Relaxed structures from a DFT study of atomic O adsorbed on Mo(110) precovered with 4.6 O per nm²

They can include metastable forms and reference structures, such as a clean host or a free molecule. Learned potentials proposed many of the starting structures, and made any amorphous part.

A slab (Mo100O9), relaxed in rev-vdW-DF2 with the first 50 atoms held:
109
Lattice="13.6343 0 0 -4.5448 12.8545 0 0 0 20" pbc="T T F"
Mo 0 0 6
Mo 2.727 0 6
Mo 5.454 0 6
Mo 8.181 0 6
Mo 10.907 0 6
Mo -0.909 2.571 6
Mo 1.818 2.571 6
Mo 4.545 2.571 6
Mo 7.272 2.571 6
Mo 9.998 2.571 6
Mo -1.818 5.142 6
Mo 0.909 5.142 6
Mo 3.636 5.142 6
Mo 6.363 5.142 6
Mo 9.089 5.142 6
Mo -2.727 7.713 6
Mo 0 7.713 6
Mo 2.727 7.713 6
Mo 5.454 7.713 6
Mo 8.181 7.713 6
Mo -3.636 10.284 6
Mo -0.909 10.284 6
Mo 1.818 10.284 6
Mo 4.545 10.284 6
Mo 7.272 10.284 6
Mo 0.909 1.286 8.226
Mo 3.636 1.286 8.226
Mo 6.363 1.286 8.226
Mo 9.089 1.286 8.226
Mo 11.816 1.286 8.226
Mo 0 3.856 8.226
Mo 2.727 3.856 8.226
Mo 5.454 3.856 8.226
Mo 8.181 3.856 8.226
Mo 10.907 3.856 8.226
Mo -0.909 6.427 8.226
Mo 1.818 6.427 8.226
Mo 4.545 6.427 8.226
Mo 7.272 6.427 8.226
Mo 9.999 6.427 8.226
Mo -1.818 8.998 8.226
Mo 0.909 8.998 8.226
Mo 3.636 8.998 8.226
Mo 6.363 8.998 8.226
Mo 9.089 8.998 8.226
Mo -2.727 11.569 8.226
Mo 0 11.569 8.226
Mo 2.727 11.569 8.226
Mo 5.454 11.569 8.226
Mo 8.181 11.569 8.226
Mo 5.451 0.014 10.446
Mo 4.539 2.582 10.437
Mo 12.718 2.579 10.445
Mo -2.724 7.712 10.41
Mo 2.749 7.705 10.427
Mo 5.43 7.723 10.433
Mo -4.529 12.846 10.438
Mo 10.919 0.019 10.47
Mo 7.289 2.541 10.454
Mo 1.8 2.56 10.452
Mo 9.999 2.578 10.475
Mo 0.912 5.131 10.489
Mo 3.621 5.146 10.471
Mo 6.363 5.134 10.469
Mo 9.094 5.137 10.472
Mo -1.819 5.166 10.457
Mo 0.019 7.709 10.475
Mo 8.163 7.715 10.477
Mo -0.908 10.285 10.478
Mo 1.818 10.28 10.459
Mo 4.551 10.278 10.476
Mo 7.27 10.295 10.484
Mo 10.006 10.259 10.457
Mo -1.808 12.849 10.476
Mo 3.642 12.846 10.487
Mo 11.893 1.217 12.594
Mo 0.863 1.347 12.605
Mo 3.619 1.261 12.639
Mo 6.285 1.314 12.599
Mo 2.791 3.825 12.644
Mo 5.491 3.817 12.584
Mo 10.951 3.805 12.625
Mo -1.02 6.424 12.604
Mo 7.213 6.483 12.593
Mo 0.986 8.949 12.582
Mo 9.216 8.996 12.603
Mo 5.467 11.548 12.62
Mo -2.77 11.613 12.639
Mo 0.039 3.874 12.655
Mo 8.1 3.898 12.674
Mo 9.991 6.427 12.664
Mo 1.764 6.52 12.694
Mo 4.52 6.459 12.652
Mo 6.428 8.902 12.698
Mo -1.805 8.973 12.667
Mo 3.662 8.986 12.661
Mo 0.073 11.513 12.675
Mo 8.181 11.542 12.658
Mo 2.684 11.62 12.666
Mo 9.092 1.33 12.807
O 2.202 0.339 13.819
O 7.629 0.43 13.834
O 10.591 2.209 13.828
O 4.136 4.79 13.806
O 0.413 5.523 13.823
O 8.577 5.495 13.821
O -0.396 9.921 13.819
O 7.79 9.894 13.826
O 4.111 10.637 13.807

A slab (Mo100O9), relaxed in rev-vdW-DF2 with the first 50 atoms held:
109
Lattice="13.6343 0 0 -4.5448 12.8545 0 0 0 20" pbc="T T F"
Mo 0 0 6
Mo 2.727 0 6
Mo 5.454 0 6
Mo 8.181 0 6
Mo 10.907 0 6
Mo -0.909 2.571 6
Mo 1.818 2.571 6
Mo 4.545 2.571 6
Mo 7.272 2.571 6
Mo 9.998 2.571 6
Mo -1.818 5.142 6
Mo 0.909 5.142 6
Mo 3.636 5.142 6
Mo 6.363 5.142 6
Mo 9.089 5.142 6
Mo -2.727 7.713 6
Mo 0 7.713 6
Mo 2.727 7.713 6
Mo 5.454 7.713 6
Mo 8.181 7.713 6
Mo -3.636 10.284 6
Mo -0.909 10.284 6
Mo 1.818 10.284 6
Mo 4.545 10.284 6
Mo 7.272 10.284 6
Mo 0.909 1.286 8.226
Mo 3.636 1.286 8.226
Mo 6.363 1.286 8.226
Mo 9.089 1.286 8.226
Mo 11.816 1.286 8.226
Mo 0 3.856 8.226
Mo 2.727 3.856 8.226
Mo 5.454 3.856 8.226
Mo 8.181 3.856 8.226
Mo 10.907 3.856 8.226
Mo -0.909 6.427 8.226
Mo 1.818 6.427 8.226
Mo 4.545 6.427 8.226
Mo 7.272 6.427 8.226
Mo 9.999 6.427 8.226
Mo -1.818 8.998 8.226
Mo 0.909 8.998 8.226
Mo 3.636 8.998 8.226
Mo 6.363 8.998 8.226
Mo 9.089 8.998 8.226
Mo -2.727 11.569 8.226
Mo 0 11.569 8.226
Mo 2.727 11.569 8.226
Mo 5.454 11.569 8.226
Mo 8.181 11.569 8.226
Mo 5.437 0.002 10.45
Mo 7.272 2.541 10.431
Mo 4.531 2.585 10.45
Mo -1.815 5.153 10.438
Mo -2.7 7.709 10.445
Mo 2.736 7.722 10.442
Mo 5.419 7.721 10.431
Mo 1.843 10.275 10.443
Mo 3.627 12.845 10.445
Mo 2.711 0.012 10.484
Mo 10.915 0.01 10.46
Mo 13.626 0.007 10.461
Mo 1.803 2.579 10.46
Mo 9.981 2.569 10.474
Mo 12.708 2.59 10.452
Mo 0.899 5.139 10.488
Mo 6.358 5.138 10.472
Mo 9.098 5.138 10.476
Mo 3.613 5.152 10.486
Mo 0.024 7.715 10.478
Mo 8.158 7.719 10.468
Mo -0.897 10.277 10.464
Mo 4.559 10.285 10.477
Mo 7.253 10.29 10.476
Mo 9.975 10.295 10.455
Mo 0.777 1.326 12.632
Mo 3.61 1.28 12.645
Mo 6.408 1.298 12.574
Mo 11.769 1.287 12.6
Mo 5.501 3.797 12.589
Mo 1.823 6.447 12.634
Mo 7.201 6.5 12.59
Mo -1.882 9.036 12.602
Mo 9.161 9.002 12.575
Mo 0.076 11.542 12.602
Mo 2.672 11.601 12.591
Mo 5.394 11.615 12.627
Mo 9.046 1.344 12.652
Mo 2.758 3.788 12.703
Mo -0.01 3.897 12.677
Mo 8.083 3.917 12.679
Mo 11.004 3.876 12.654
Mo 9.991 6.387 12.655
Mo -1.043 6.45 12.68
Mo 4.524 6.456 12.665
Mo 6.423 8.946 12.69
Mo 0.897 8.963 12.653
Mo 3.62 8.986 12.662
Mo -2.659 11.551 12.681
Mo 8.136 11.61 12.716
O 10.44 2.307 13.815
O 4.21 4.772 13.798
O 1.363 4.88 13.819
O 8.543 5.527 13.823
O -0.533 8.06 13.822
O 7.82 9.889 13.826
O 4.052 10.639 13.803
O -4.024 12.542 13.816
O -1.222 12.508 13.817

A slab (Mo100O9), relaxed in rev-vdW-DF2 with the first 50 atoms held:
109
Lattice="13.6343 0 0 -4.5448 12.8545 0 0 0 20" pbc="T T F"
Mo 0 0 6
Mo 2.727 0 6
Mo 5.454 0 6
Mo 8.181 0 6
Mo 10.907 0 6
Mo -0.909 2.571 6
Mo 1.818 2.571 6
Mo 4.545 2.571 6
Mo 7.272 2.571 6
Mo 9.998 2.571 6
Mo -1.818 5.142 6
Mo 0.909 5.142 6
Mo 3.636 5.142 6
Mo 6.363 5.142 6
Mo 9.089 5.142 6
Mo -2.727 7.713 6
Mo 0 7.713 6
Mo 2.727 7.713 6
Mo 5.454 7.713 6
Mo 8.181 7.713 6
Mo -3.636 10.284 6
Mo -0.909 10.284 6
Mo 1.818 10.284 6
Mo 4.545 10.284 6
Mo 7.272 10.284 6
Mo 0.909 1.286 8.226
Mo 3.636 1.286 8.226
Mo 6.363 1.286 8.226
Mo 9.089 1.286 8.226
Mo 11.816 1.286 8.226
Mo 0 3.856 8.226
Mo 2.727 3.856 8.226
Mo 5.454 3.856 8.226
Mo 8.181 3.856 8.226
Mo 10.907 3.856 8.226
Mo -0.909 6.427 8.226
Mo 1.818 6.427 8.226
Mo 4.545 6.427 8.226
Mo 7.272 6.427 8.226
Mo 9.999 6.427 8.226
Mo -1.818 8.998 8.226
Mo 0.909 8.998 8.226
Mo 3.636 8.998 8.226
Mo 6.363 8.998 8.226
Mo 9.089 8.998 8.226
Mo -2.727 11.569 8.226
Mo 0 11.569 8.226
Mo 2.727 11.569 8.226
Mo 5.454 11.569 8.226
Mo 8.181 11.569 8.226
Mo 8.158 0.01 10.436
Mo 1.812 2.569 10.45
Mo 7.275 2.561 10.424
Mo 12.709 2.57 10.436
Mo 0.01 7.703 10.44
Mo 5.458 7.71 10.406
Mo 10.898 7.717 10.447
Mo 2.728 0.01 10.472
Mo 5.451 0.003 10.476
Mo 10.908 0.001 10.468
Mo 4.558 2.578 10.456
Mo 9.98 2.58 10.469
Mo 0.915 5.135 10.473
Mo 3.634 5.147 10.476
Mo 6.372 5.134 10.476
Mo 9.1 5.145 10.487
Mo -1.818 5.161 10.452
Mo 2.751 7.721 10.455
Mo 8.159 7.71 10.459
Mo -0.932 10.274 10.47
Mo 1.8 10.289 10.49
Mo 4.545 10.292 10.471
Mo 7.274 10.285 10.476
Mo 9.994 10.283 10.476
Mo -4.516 12.848 10.458
Mo 9.066 1.305 12.639
Mo 11.866 1.263 12.592
Mo 0.842 1.351 12.595
Mo 5.518 3.782 12.602
Mo 10.96 3.814 12.646
Mo 0.006 3.883 12.64
Mo -0.984 6.448 12.606
Mo 1.756 6.463 12.645
Mo 7.232 6.533 12.604
Mo -1.747 8.948 12.594
Mo 3.687 8.899 12.598
Mo 9.148 8.986 12.619
Mo -0.027 11.604 12.618
Mo 5.384 11.614 12.595
Mo 3.542 1.342 12.657
Mo 6.39 1.276 12.67
Mo 2.805 3.806 12.675
Mo 8.065 3.891 12.693
Mo 4.564 6.419 12.66
Mo 9.994 6.388 12.658
Mo 0.931 8.993 12.65
Mo 6.355 9.008 12.668
Mo 2.79 11.546 12.702
Mo 8.104 11.64 12.663
Mo -2.72 11.56 12.818
O 2.165 0.405 13.848
O 10.489 2.229 13.803
O 4.135 4.782 13.823
O 0.428 5.508 13.822
O 8.566 5.488 13.826
O -3.103 9.87 13.832
O 2.362 9.861 13.809
O 6.771 10.643 13.823
O 1.323 12.513 13.818

A slab (Mo100O9), relaxed in rev-vdW-DF2 with the first 50 atoms held:
109
Lattice="13.6343 0 0 -4.5448 12.8545 0 0 0 20" pbc="T T F"
Mo 0 0 6
Mo 2.727 0 6
Mo 5.454 0 6
Mo 8.181 0 6
Mo 10.907 0 6
Mo -0.909 2.571 6
Mo 1.818 2.571 6
Mo 4.545 2.571 6
Mo 7.272 2.571 6
Mo 9.998 2.571 6
Mo -1.818 5.142 6
Mo 0.909 5.142 6
Mo 3.636 5.142 6
Mo 6.363 5.142 6
Mo 9.089 5.142 6
Mo -2.727 7.713 6
Mo 0 7.713 6
Mo 2.727 7.713 6
Mo 5.454 7.713 6
Mo 8.181 7.713 6
Mo -3.636 10.284 6
Mo -0.909 10.284 6
Mo 1.818 10.284 6
Mo 4.545 10.284 6
Mo 7.272 10.284 6
Mo 0.909 1.286 8.226
Mo 3.636 1.286 8.226
Mo 6.363 1.286 8.226
Mo 9.089 1.286 8.226
Mo 11.816 1.286 8.226
Mo 0 3.856 8.226
Mo 2.727 3.856 8.226
Mo 5.454 3.856 8.226
Mo 8.181 3.856 8.226
Mo 10.907 3.856 8.226
Mo -0.909 6.427 8.226
Mo 1.818 6.427 8.226
Mo 4.545 6.427 8.226
Mo 7.272 6.427 8.226
Mo 9.999 6.427 8.226
Mo -1.818 8.998 8.226
Mo 0.909 8.998 8.226
Mo 3.636 8.998 8.226
Mo 6.363 8.998 8.226
Mo 9.089 8.998 8.226
Mo -2.727 11.569 8.226
Mo 0 11.569 8.226
Mo 2.727 11.569 8.226
Mo 5.454 11.569 8.226
Mo 8.181 11.569 8.226
Mo 2.736 0.009 10.442
Mo 5.424 0.011 10.427
Mo 1.845 2.565 10.44
Mo 9.973 2.582 10.44
Mo 3.636 5.134 10.449
Mo 9.081 5.149 10.434
Mo 2.726 7.681 10.435
Mo 7.267 10.295 10.432
Mo 6.383 12.852 10.447
Mo 0.025 0.006 10.479
Mo 8.16 0.005 10.469
Mo -0.91 2.575 10.467
Mo 4.558 2.577 10.48
Mo 7.261 2.581 10.483
Mo 0.901 5.14 10.45
Mo 6.375 5.157 10.464
Mo 11.8 5.152 10.48
Mo -0.009 7.724 10.46
Mo 5.432 7.713 10.476
Mo 8.158 7.727 10.465
Mo 10.902 7.721 10.485
Mo -0.922 10.301 10.468
Mo 1.811 10.278 10.473
Mo 4.55 10.279 10.473
Mo 9.995 10.281 10.495
Mo 0.886 1.262 12.646
Mo 9.154 1.305 12.585
Mo 11.737 1.334 12.591
Mo 0.068 3.816 12.597
Mo 2.672 3.891 12.599
Mo 5.382 3.882 12.634
Mo 10.929 3.887 12.648
Mo 1.868 6.433 12.584
Mo 7.303 6.368 12.624
Mo 9.905 6.502 12.625
Mo 0.952 8.938 12.591
Mo 5.437 11.524 12.647
Mo -2.729 11.573 12.648
Mo 2.661 11.647 12.589
Mo 6.41 1.213 12.684
Mo 3.612 1.262 12.66
Mo 8.177 3.881 12.663
Mo -0.88 6.387 12.687
Mo 4.538 6.48 12.652
Mo 6.451 8.983 12.673
Mo 3.545 9.053 12.677
Mo 9.009 9.12 12.658
Mo -0.033 11.588 12.652
Mo 8.028 11.599 12.687
Mo -1.799 8.95 12.762
O 13.095 0.353 13.813
O 7.771 2.23 13.811
O 4.033 2.92 13.808
O -1.28 4.705 13.821
O -2.284 7.287 13.837
O 5.946 7.403 13.825
O -0.317 9.93 13.815
O -3.239 10.041 13.842
O 3.998 10.659 13.823

A slab (Mo100O8), relaxed in rev-vdW-DF2 with the first 50 atoms held:
108
Lattice="13.6343 0 0 -4.5448 12.8545 0 0 0 20" pbc="T T F"
Mo 0 0 6
Mo 2.727 0 6
Mo 5.454 0 6
Mo 8.181 0 6
Mo 10.907 0 6
Mo -0.909 2.571 6
Mo 1.818 2.571 6
Mo 4.545 2.571 6
Mo 7.272 2.571 6
Mo 9.998 2.571 6
Mo -1.818 5.142 6
Mo 0.909 5.142 6
Mo 3.636 5.142 6
Mo 6.363 5.142 6
Mo 9.089 5.142 6
Mo -2.727 7.713 6
Mo 0 7.713 6
Mo 2.727 7.713 6
Mo 5.454 7.713 6
Mo 8.181 7.713 6
Mo -3.636 10.284 6
Mo -0.909 10.284 6
Mo 1.818 10.284 6
Mo 4.545 10.284 6
Mo 7.272 10.284 6
Mo 0.909 1.286 8.226
Mo 3.636 1.286 8.226
Mo 6.363 1.286 8.226
Mo 9.089 1.286 8.226
Mo 11.816 1.286 8.226
Mo 0 3.856 8.226
Mo 2.727 3.856 8.226
Mo 5.454 3.856 8.226
Mo 8.181 3.856 8.226
Mo 10.907 3.856 8.226
Mo -0.909 6.427 8.226
Mo 1.818 6.427 8.226
Mo 4.545 6.427 8.226
Mo 7.272 6.427 8.226
Mo 9.999 6.427 8.226
Mo -1.818 8.998 8.226
Mo 0.909 8.998 8.226
Mo 3.636 8.998 8.226
Mo 6.363 8.998 8.226
Mo 9.089 8.998 8.226
Mo -2.727 11.569 8.226
Mo 0 11.569 8.226
Mo 2.727 11.569 8.226
Mo 5.454 11.569 8.226
Mo 8.181 11.569 8.226
Mo 2.736 0.013 10.443
Mo 5.422 0.008 10.432
Mo 1.839 2.566 10.448
Mo 9.976 2.578 10.439
Mo 3.634 5.133 10.449
Mo 9.087 5.146 10.443
Mo 2.731 7.683 10.431
Mo 7.275 10.289 10.44
Mo 6.386 12.849 10.449
Mo 0.023 0.007 10.479
Mo 8.161 0.004 10.468
Mo -0.911 2.574 10.473
Mo 4.558 2.576 10.479
Mo 7.262 2.58 10.484
Mo 0.895 5.144 10.454
Mo 11.809 5.149 10.467
Mo 6.374 5.155 10.462
Mo -0.008 7.724 10.45
Mo 5.437 7.711 10.477
Mo 8.158 7.727 10.451
Mo 10.901 7.72 10.463
Mo -0.929 10.297 10.488
Mo 1.814 10.278 10.471
Mo 4.556 10.28 10.477
Mo 9.986 10.283 10.486
Mo 9.906 6.484 12.543
Mo 9.156 1.294 12.588
Mo 11.734 1.339 12.594
Mo 0.061 3.839 12.6
Mo 2.661 3.892 12.598
Mo 5.372 3.88 12.634
Mo 1.865 6.442 12.573
Mo 7.306 6.365 12.618
Mo 0.965 8.941 12.592
Mo -2.72 11.596 12.636
Mo 2.662 11.641 12.588
Mo 6.411 1.214 12.685
Mo 0.881 1.256 12.656
Mo 3.619 1.27 12.662
Mo 8.158 3.857 12.662
Mo 10.92 3.884 12.652
Mo -0.936 6.432 12.656
Mo 4.541 6.481 12.654
Mo -1.765 8.947 12.703
Mo 6.475 8.979 12.661
Mo 3.554 9.055 12.673
Mo 9.09 9.058 12.675
Mo 5.45 11.52 12.651
Mo -0.022 11.595 12.667
Mo 8.048 11.596 12.68
O 13.074 0.357 13.817
O 7.782 2.205 13.824
O 4.02 2.928 13.812
O -1.311 4.795 13.81
O 5.962 7.395 13.819
O -0.314 9.917 13.813
O -3.159 10.022 13.821
O 4.006 10.661 13.821
